Relaxed surfaces of LaSrC4 (C2/m)

Miller indices refer to the conventional cell with roughly a = 7.8 Å, b = 4.0 Å, c = 8.0 Å, beta = 120.9°. A slab's termination, or an adsorbate's site, needn't be the most stable one. Unless it was free, the lattice is the bulk crystal's, which may come from another functional.

A (11-2) slab (20 C, 5 La and 5 Sr atoms), relaxed in r2SCAN:
30
Lattice="4.3516 0 0 1.4173 8.6932 0 0 0 27.07" pbc="T T F"
C 2.767 6.182 7.805
C 3.727 7.004 7.805
C 2.073 1.701 7.904
C 3.035 2.533 7.872
Sr 0.713 4.349 7.932
La 0.03 0.015 8.013
C 5.274 8.308 10.641
C 0.471 0.452 10.666
La 2.514 2.148 10.706
C 4.572 3.859 10.738
C 1.187 4.687 10.734
Sr 3.234 6.498 10.717
C 2.001 1.754 13.502
C 2.965 2.584 13.486
La 5.019 4.29 13.535
Sr 5.727 8.636 13.535
C 2.721 5.995 13.584
C 3.684 6.825 13.568
C 4.499 3.893 16.336
C 1.114 4.72 16.332
C 0.412 0.272 16.429
Sr 2.452 2.081 16.353
La 3.172 6.431 16.364
C 5.215 8.127 16.404
Sr 4.973 4.23 19.138
La 5.656 8.564 19.057
C 2.651 6.046 19.198
C 3.613 6.878 19.166
C 1.958 1.575 19.265
C 2.918 2.397 19.265
